Relaxed structures: amorphous Ge24S46Te30

A learned potential made each cell by melting and quenching, and DFT then relaxed it at 0 K.

A cell of the glass, with its volume free (Ge24S46Te30), relaxed in r2SCAN+rVV10:
100
Lattice="14.6755 0 0 0 14.6755 0 0 0 14.6755" pbc="T T T"
S 12.264 9.471 0.118
Ge 13.782 11.125 0.129
Ge 6.696 0.945 0.378
S 2.421 13.399 0.58
Ge 10.827 6.134 0.817
S 6.157 13.476 0.849
Ge 7.891 4.061 1.012
Te 13.424 6.184 1.067
S 12.962 12.978 1.092
S 10.086 4.046 1.364
S 0.621 10.219 1.412
Te 2.769 6.244 1.549
S 9.561 11.533 1.492
Te 1.101 2.489 1.613
S 6.763 5.898 1.555
S 7.139 2.252 2.127
S 10.04 7.644 2.32
Ge 11.545 11.961 2.443
Te 13.636 3.905 2.715
Ge 2.889 13.43 2.738
Te 3.172 3.803 2.871
Ge 8.148 6.76 3.056
S 4.037 0.609 3.277
S 12.292 10.168 3.602
S 3.937 11.65 3.608
S 7.068 8.579 3.836
S 1.021 13.328 3.942
S 3.23 8.228 4.036
S 11.246 13.294 4.219
S 8.797 5.139 4.468
S 7.774 13.784 4.597
Ge 5.258 7.875 4.935
Te 0.532 5.564 5.095
Te 12.072 1.967 5.151
Te 12.52 6.187 5.153
Ge 11.3 11.292 5.239
Ge 2.465 12.175 5.217
S 5.325 5.702 5.384
Ge 4.351 0.498 5.494
S 9.194 10.63 5.589
Te 6.885 0.975 5.8
Ge 7.429 5.608 6.137
Ge 2.756 8.798 6.169
Ge 8.431 12.571 6.348
S 1.441 10.593 6.389
Te 3.613 2.737 6.612
S 3.443 13.522 6.713
Te 11.715 4.133 6.797
S 4.902 9.099 6.783
Te 13.542 0.278 6.854
S 12.436 11.111 7.126
S 8.156 7.374 7.311
Te 1.472 6.913 7.396
S 6.635 12.196 7.587
S 9.915 13.737 7.589
S 7.544 4.07 7.74
Te 0.479 1.961 8.236
Ge 10.972 12.031 8.572
Te 4.967 1.61 8.799
Ge 8.271 5.83 8.931
S 11.37 1.936 9.211
Te 13.969 8.872 9.367
S 9.515 10.533 9.391
Ge 7.567 11.643 9.523
S 10.34 5.515 9.726
Ge 13.377 2.639 10.028
Te 4.887 6.041 9.961
S 12.42 12.934 10.025
Te 1.518 4.658 10.333
Te 13.477 5.255 10.267
Ge 10.192 3.369 10.405
S 5.998 10.311 10.42
S 8.142 2.492 10.55
S 7.131 6.397 10.734
Te 1.711 9.04 10.686
Te 4.494 3.442 10.785
S 12.309 9.29 11.079
S 7.56 13.226 11.104
Ge 12.41 11.439 11.698
Ge 6.046 11.841 12.062
S 4.08 12.956 12.264
Te 1.645 1.225 12.359
Te 13.602 1.378 12.379
S 10.76 3.26 12.574
Ge 8.648 2.548 12.731
S 14.38 11.786 12.746
S 10.619 12.083 12.845
Te 0.808 7.753 12.953
Te 1.416 3.959 13.127
Te 5.008 8.29 13.134
S 10.434 6.774 13.397
S 7.247 4.042 13.555
Te 8.7 8.501 13.606
S 8.525 0.623 13.805
Te 3.817 5.265 13.902
S 4.76 1.447 14.028
Ge 10.315 10.439 14.339
Te 6.262 10.458 14.29
Ge 4.35 13.923 14.257
Te 2.462 9.295 14.539

A cell of the glass, with its volume free (Ge24S46Te30), relaxed in r2SCAN+rVV10:
100
Lattice="14.5668 0 0 0 14.5668 0 0 0 14.5668" pbc="T T T"
Te 7.101 5.734 0.327
Ge 1.156 9.834 0.259
Te 7.914 9.261 0.399
S 0.487 11.935 0.448
S 8.002 11.7 0.512
Te 3.433 2.255 0.786
S 12.302 5.195 0.909
Ge 13.44 3.259 0.965
Ge 4.353 10.526 1.014
Te 11.326 12.153 1.196
Te 8.45 3.427 1.467
Te 11.747 1.44 1.733
Te 4.133 5.663 1.761
S 2.581 9.438 1.914
Ge 13.68 11.8 2.235
S 6.601 14.361 2.422
Te 1.445 5.925 2.514
S 10.453 9.41 2.474
Ge 7.109 12.157 2.518
S 3.001 13.816 2.804
S 9.201 6.331 2.891
Te 0.397 3.471 3.048
S 5.41 10.798 2.981
S 14.093 9.822 3.287
S 14.1 13.585 3.552
S 4.991 6.862 3.748
Ge 4.871 14.515 3.813
Ge 12.123 9.004 3.914
S 12.731 6.858 4.146
S 4.669 2.139 4.226
S 11.048 3.588 4.153
S 8.595 12.171 4.217
Ge 9.325 10.077 4.32
Ge 10.781 5.795 4.386
Ge 1.565 13.537 4.511
Ge 8.051 6.824 4.771
S 7.499 8.976 4.93
S 6.16 5.655 4.964
S 1.849 11.57 5.503
S 11.102 9.937 5.689
S 5.138 13.349 5.672
S 12.106 0.748 5.778
S 1.388 0.805 5.809
Ge 3.271 2.066 5.969
S 2.589 4.197 6.07
S 7.6 1.598 6.167
Ge 11.662 2.88 6.171
S 9.67 6.34 6.235
S 13.552 3.917 6.701
Ge 5.979 0.342 7.048
S 4.254 7.547 7.038
Ge 2.365 11.752 7.697
S 10.264 3.352 7.846
Ge 11.981 0.022 7.891
S 4.313 1.574 7.866
Ge 8.874 1.622 8.011
S 4.535 11.153 8.023
Te 12.761 12.12 8.072
S 1.022 6.439 8.243
Ge 2.285 4.594 8.268
S 9.829 14.21 8.328
Ge 3.665 9.171 8.471
S 1.526 9.812 8.5
Te 8.825 10.398 8.633
S 6.651 13.521 8.635
Ge 13.704 3.223 8.814
S 7.249 5.935 8.792
Ge 5.123 6.624 8.883
Te 1.558 13.888 8.964
S 1.289 2.937 9.377
S 4.153 4.69 9.459
S 12.822 1.314 9.558
Te 10.33 8.318 9.604
S 7.675 2.271 9.795
S 12.828 4.8 10.156
Ge 14.502 6.272 10.195
S 4.596 8.267 10.312
Ge 6.945 0.259 10.455
Te 8.324 6.897 10.751
S 13.698 8.283 10.77
Te 12.622 12.208 10.754
Te 7.6 11.059 10.972
Te 0.899 12.6 11.224
Te 4.656 0.715 11.598
Te 4.266 12.557 11.793
Te 8.655 13.43 11.848
S 1.306 6.055 11.951
Ge 0.525 8.061 12.509
Te 10.516 2.671 12.586
Te 6.178 4.62 12.62
S 2.147 9.585 12.814
Te 14.496 2.772 13.195
Te 3.52 4.138 13.378
Te 10.911 5.162 13.448
Te 5.463 9.048 13.749
Te 1.583 0.706 13.961
Te 8.228 1.687 14.05
Te 12.167 14.258 14.225
S 14.123 8.306 14.511
Te 4.087 12.908 14.535

A cell of the glass, with its volume free (Ge24S46Te30), relaxed in r2SCAN+rVV10:
100
Lattice="14.5137 0 0 0 14.5137 0 0 0 14.5137" pbc="T T T"
S 9.254 4.357 0.12
S 4.707 3.208 0.575
S 3.346 11.884 0.561
Ge 4.099 1.041 0.688
S 10.986 7.646 0.662
Te 13.229 11.156 0.988
S 5.934 14.443 1.297
Te 11.275 0.866 1.376
S 1.594 8.78 1.762
S 1.412 4.446 1.873
Ge 13.663 4.518 1.928
S 2.388 0.754 2.111
S 4.39 6.229 2.052
Te 8.865 11.172 2.099
Ge 2.841 10.557 2.272
S 7.743 7.377 2.385
Te 8.838 1.415 2.573
Ge 11.402 6.937 2.723
S 10.485 4.918 3.034
S 13.528 6.471 3.038
Te 12.991 2.2 3.059
Ge 3.091 7.728 3.054
S 6.932 4.042 3.324
Ge 8.459 5.628 3.547
Ge 8.814 9.015 3.48
S 4.355 9.518 3.55
S 1.767 12.015 3.589
Te 5.721 13.713 3.592
Ge 3.134 13.811 3.649
Te 12.538 12.87 3.836
Ge 5.16 5.264 3.921
Ge 1.903 4.645 4.051
S 10.905 8.529 4.171
Te 9.899 12.446 4.313
S 3.81 3.61 4.53
S 1.977 6.774 4.76
Te 9.954 1.964 5.099
S 0.412 3.361 5.102
S 7.625 9.494 5.326
S 2.5 0.189 5.627
S 8.84 6.013 5.706
S 5.195 6.675 5.688
Te 13.704 11.156 5.835
Ge 7.237 7.457 6.136
Te 7.594 1.636 6.538
S 5.409 12.51 6.461
S 13.634 6.154 6.897
Ge 14.459 4.106 7.212
Te 13.979 0.179 7.298
Ge 3.791 13.914 7.297
Te 11.697 11.283 7.624
Te 12.441 2.493 7.692
S 8.5 14.333 7.902
Ge 6.943 12.79 8.043
S 8.21 10.973 8.244
S 7.353 7.411 8.386
Te 9.974 4.913 8.492
S 2.484 12.472 8.524
Te 4.75 1.265 8.634
Te 2.791 6.588 8.625
S 4.655 9.718 8.594
Te 1.97 4.021 8.901
Ge 13.456 6.793 9.037
S 11.528 7.87 9.02
Ge 6.809 9.425 9.054
Te 7.73 3.494 9.334
Te 12.432 13.545 9.257
Ge 4.041 11.513 9.775
Te 0.905 8.233 9.919
S 5.857 12.915 10.133
S 1.408 0.742 10.44
S 13.444 4.994 10.425
Ge 11.243 4.839 10.746
Te 12.198 9.481 10.851
S 9.22 12.621 11.125
S 7.193 9.359 11.246
S 7.562 4.758 11.426
Te 13.744 1.077 11.464
Ge 7.291 11.574 11.528
Te 13.972 11.736 11.467
S 4.088 3.221 11.557
S 10.856 2.873 11.731
S 3.155 11.164 11.782
Ge 2.647 1.577 12.085
S 10.71 6.544 12.106
Te 4.372 7.472 12.086
Ge 8.864 3.42 12.636
Te 7.526 1.23 12.998
Te 9.607 13.972 13.123
S 3.785 0.022 13.215
Te 2.209 6.301 13.183
Te 13.986 9.616 13.383
Ge 3.251 3.968 13.535
Ge 4.585 10.833 13.525
S 6.485 12.073 13.517
S 1.414 2.648 13.603
Te 13.643 13.564 13.604
Ge 11.002 5.67 14.129
S 5.082 8.739 14.056
S 13.015 4.632 14.283

A cell of the glass, with its volume free (Ge24S46Te30), relaxed in r2SCAN+rVV10:
100
Lattice="14.5645 0 0 0 14.5645 0 0 0 14.5645" pbc="T T T"
S 7.936 5.376 0.277
Te 13.678 11.064 0.507
S 14.477 6.845 0.665
S 11.491 4.396 0.821
Ge 9.947 5.985 0.892
S 7.719 9.464 1.169
S 11.832 0.222 1.264
Te 5.367 0.535 1.467
S 8.587 12.895 1.589
Ge 9.76 8.732 1.704
Te 13.546 13.302 2.083
S 13.18 7.381 2.159
Te 4.424 4.43 2.255
S 4.658 9.839 2.352
Ge 10.007 14.383 2.541
Ge 12.661 5.237 2.553
S 14.472 3.932 2.681
S 10.947 10.275 2.732
Te 3.446 1.822 2.881
S 9.086 1.837 2.925
S 9.729 6.873 2.942
Ge 6.684 9.293 3.121
Te 2.722 6.304 3.32
Ge 9.261 11.648 3.31
S 6.622 7.17 3.846
S 1.479 10.286 3.848
Ge 3.674 10.399 4.248
S 10.404 13.229 4.413
S 4.358 12.508 4.479
S 11.796 4.886 4.577
S 7.702 10.656 4.593
Ge 13.647 3.656 4.763
Ge 4.629 7.147 4.884
S 1.195 14.038 4.866
Ge 8.216 1.685 4.985
S 6.987 14.375 5.005
S 13.109 1.551 5.22
S 6.742 3.344 5.173
S 13.374 11.712 5.811
Ge 0.754 10.602 5.94
S 4.274 9.101 5.95
Ge 2.908 13.211 5.992
S 8.918 6.291 6.295
Ge 0.348 0.925 6.374
S 9.912 1.891 6.409
Te 2.078 2.907 6.434
S 0.317 4.559 6.379
S 10.794 8.975 6.407
Ge 7.283 4.839 6.76
S 14.56 8.777 6.994
Ge 6.026 14.3 7.019
S 3.845 0.315 7.147
Te 4.846 5.698 7.054
Ge 12.68 9.988 7.052
S 2.236 11.553 7.328
S 9.571 13.219 7.709
S 6.026 12.231 7.805
S 11.802 4.502 8.046
Ge 9.07 0.8 8.151
Ge 9.863 5.474 8.171
S 6.874 1.191 8.441
Te 14.046 14.245 8.5
Ge 10.219 9.336 8.551
S 8.117 4.159 8.723
Ge 7.987 12.247 8.898
S 8.173 10.028 9.035
S 11.97 10.616 9.088
Te 1.292 5.611 9.361
Te 13.03 6.355 9.554
S 10.098 1.522 9.951
Te 13.915 2.029 9.997
Te 10.065 7.275 10.108
Te 5.573 7.454 10.195
S 4.208 10.867 10.638
Te 4.866 4.741 10.731
Te 1.992 7.914 10.712
Te 2.746 12.797 10.843
S 7.832 13.105 10.948
Te 2.37 1.678 11.062
Ge 9.646 14.382 11.392
S 0.623 11.714 11.472
Te 13.91 8.428 11.6
Te 11.883 13.118 11.622
Te 4.907 0.463 11.693
Te 7.169 2.681 12.241
Te 13.222 0.786 12.42
Te 8.582 5.089 12.517
Te 6.191 8.382 12.709
Ge 4.508 10.387 12.791
Te 13.315 6.203 13.107
Te 1.94 5.181 13.311
Te 4.647 4.767 13.476
Te 8.812 0.897 13.579
Te 1.483 2.478 13.56
Ge 1.233 11.631 13.635
S 2.596 9.857 13.882
S 5.557 11.989 13.965
Ge 4.259 13.835 13.967
S 10.561 7.89 14.375
S 2.078 13.554 14.471

A cell of the glass, with its volume free (Ge24S46Te30), relaxed in r2SCAN+rVV10:
100
Lattice="14.4349 0 0 0 14.4349 0 0 0 14.4349" pbc="T T T"
Te 7.069 3.171 0.094
Te 1.863 4.839 0.284
Ge 4.388 0.671 0.378
S 2.192 0.294 0.671
S 11.403 11.042 0.841
S 5.097 13.008 0.831
Ge 3.129 6.897 1.242
Te 13.158 9.467 1.233
S 1.786 11.098 1.158
S 7.232 8.593 1.26
Te 9.014 1.521 1.378
Ge 3.006 12.879 1.625
Te 13.376 2.508 1.716
Te 5.007 2.675 1.855
Ge 9.06 7.494 1.97
S 1.53 7.85 2.566
Te 14.014 5.064 2.697
S 8.7 5.433 2.786
S 4.731 6.31 2.763
Ge 5.787 8.257 2.935
Ge 2.395 9.868 2.95
S 10.828 13.987 2.91
S 7.445 0.519 3.102
S 10.329 8.768 3.238
S 4.604 10.151 3.174
S 7.927 11.482 3.163
S 14.169 13.52 3.187
S 3.316 13.225 3.804
Ge 8.841 13.42 3.846
S 1.335 1.978 4.197
S 10.378 3.054 4.291
Te 1.819 4.326 4.358
Ge 8.642 9.733 4.378
Ge 12.35 13.604 4.49
Ge 1.304 12.691 4.571
Ge 9.568 5.08 4.832
S 7.021 8.214 4.803
S 1.214 10.462 4.767
S 12.082 11.55 5.275
S 11.016 6.588 5.602
S 8.933 13.524 6.06
S 12.5 0.566 6.242
Ge 11.154 2.357 6.244
S 4.108 1.025 6.268
Ge 1.857 1.256 6.276
S 7.833 4.944 6.251
Te 4.646 3.347 6.429
Te 3.923 7.693 6.412
S 9.392 9.823 6.468
Ge 10.289 11.847 6.595
S 1.095 13.573 6.594
S 12.745 3.731 7.003
Te 1.318 7.338 7.308
S 3.984 11.545 7.404
Ge 11.638 5.594 7.52
S 9.556 1.939 7.749
Te 1.126 2.945 8.117
Ge 8.69 3.959 8.08
Ge 4.55 9.489 8.144
S 6.731 9.69 8.286
S 12.904 7.148 8.485
S 10.793 12.261 8.707
Te 0.35 10.791 8.849
S 6.085 14.397 8.827
Te 3.645 3.728 8.976
S 10.134 5.291 9.123
Ge 4.45 12.839 9.154
S 2.661 14.188 9.341
Te 10.953 9.894 9.37
Te 7.323 7.706 9.539
Ge 1.547 8.594 9.609
Te 6.888 3.466 9.882
S 7.688 13.666 9.896
S 3.684 8.916 10.134
S 13.169 14.001 10.568
Te 12.69 6.981 11.02
Ge 0.049 12.193 11.017
S 4.954 11.783 11.064
Ge 2.667 0.098 11.532
Te 0.938 6.985 11.578
Te 8.01 5.038 11.84
Ge 6.503 13.247 11.758
Te 7.359 9.078 11.889
Te 10.108 9.578 11.883
Te 1.238 2.19 12.083
S 12.208 2.684 12.2
Te 10.165 13.493 12.244
Te 5.102 1.1 12.262
Ge 13.508 0.836 12.394
S 13.368 10.841 12.404
S 1.757 12.681 12.406
Te 3.849 4.448 12.688
Te 5.648 6.592 13.072
Ge 12.102 12.292 13.53
Te 8.008 12.557 13.743
S 3.87 8.223 14.113
S 9.922 7.311 14.327
S 13.317 14.073 14.277
Te 11.331 3.172 14.421
Te 12.315 7.051 14.43

A cell of the glass, with its volume free (Ge24S46Te30), relaxed in r2SCAN+rVV10:
100
Lattice="14.5884 0 0 0 14.5884 0 0 0 14.5884" pbc="T T T"
Ge 8.568 6.945 0.235
Te 11.408 11.57 0.156
S 5.505 0.088 0.269
S 11.983 4.482 0.349
S 7.111 5.296 0.707
Te 2.912 7.377 0.733
S 1.274 14.21 0.917
Ge 0.909 1.815 0.968
Ge 7.046 13.306 1.136
Te 4.252 9.64 1.477
S 2.771 2.728 1.789
S 0.412 5.552 1.94
Ge 13.244 4.195 2.148
S 9.679 6.964 2.167
S 8.564 14.454 2.308
S 13.825 2.056 2.459
S 5.746 12.144 2.539
Ge 8.268 5.264 2.596
Te 12.261 12.727 2.597
S 9.246 3.276 2.694
S 6.183 8.589 2.771
S 9.159 10.726 2.802
Ge 1.896 4.344 3.072
Ge 9.767 12.837 3.303
Ge 7.04 10.518 3.417
Te 13.637 8.698 3.662
Te 1.754 9.181 3.748
S 3.57 5.65 3.779
S 12.326 4.915 4.031
S 6.895 5.506 4.332
Ge 10.604 3.558 4.407
Te 2.487 14.081 4.65
S 11.242 1.456 4.81
S 4.866 2.72 5.052
S 1.263 3.592 5.092
Te 12.573 10.568 5.324
Te 14.506 0.171 5.387
Ge 3.355 4.261 5.538
S 9.645 13.029 5.539
S 9.268 7.977 5.613
S 6.729 10.831 5.605
S 7.622 1.581 5.914
Te 6.278 14.09 5.867
Ge 8.319 5.977 5.962
Ge 9.63 0.603 6.13
Ge 4.096 0.93 6.112
Te 2.781 11.174 6.244
S 9.857 4.376 6.323
Te 2.923 8.378 6.453
Ge 8.146 9.55 6.761
Te 13.287 8.737 7.371
S 3.669 5.106 7.542
Te 13.813 13.467 7.657
S 7.196 5.498 7.809
S 9.723 10.771 7.767
Te 12.776 3.049 7.946
S 3.073 1.416 8.057
S 10.062 0.425 8.34
S 6.701 8.967 8.322
Te 14.433 5.123 8.5
Te 3.91 11.807 8.722
Ge 6.918 1.283 8.813
Ge 3.926 3.307 8.936
Ge 7.797 7.202 9.081
S 9.086 2.017 9.206
S 10.031 7.273 9.186
Te 2.466 7.969 9.24
Te 13.843 0.97 9.518
Ge 10.326 9.471 9.505
S 5.997 3.218 9.699
Te 12.829 10.111 9.685
Te 1.839 10.51 9.973
Te 2.295 3.979 10.855
Te 13.156 5.955 10.862
S 6.928 6.914 11.091
S 9.104 10.081 11.31
S 6.469 13.912 11.252
S 10.196 13.71 11.594
Te 14.129 13.378 11.829
S 11.626 2.747 11.85
Ge 8.424 8.178 12.216
S 3.139 0.274 12.331
Te 0.555 6.986 12.571
Ge 8.229 13.93 12.621
S 4.59 11.519 12.7
Ge 10.622 0.978 12.799
Te 4.189 4.168 12.855
Ge 4.936 13.697 12.899
S 9.893 6.703 13.04
Te 4.421 6.869 13.019
Ge 1.535 13.611 13.326
S 8.52 1.364 13.485
Te 13.635 10.657 13.481
S 0.369 2.744 13.595
Ge 12.729 2.704 13.792
Te 2.446 11.135 13.798
S 8.002 12.196 14.054
S 7.506 8.788 14.162
Te 13.388 7.952 14.421
S 11.95 0.771 14.583
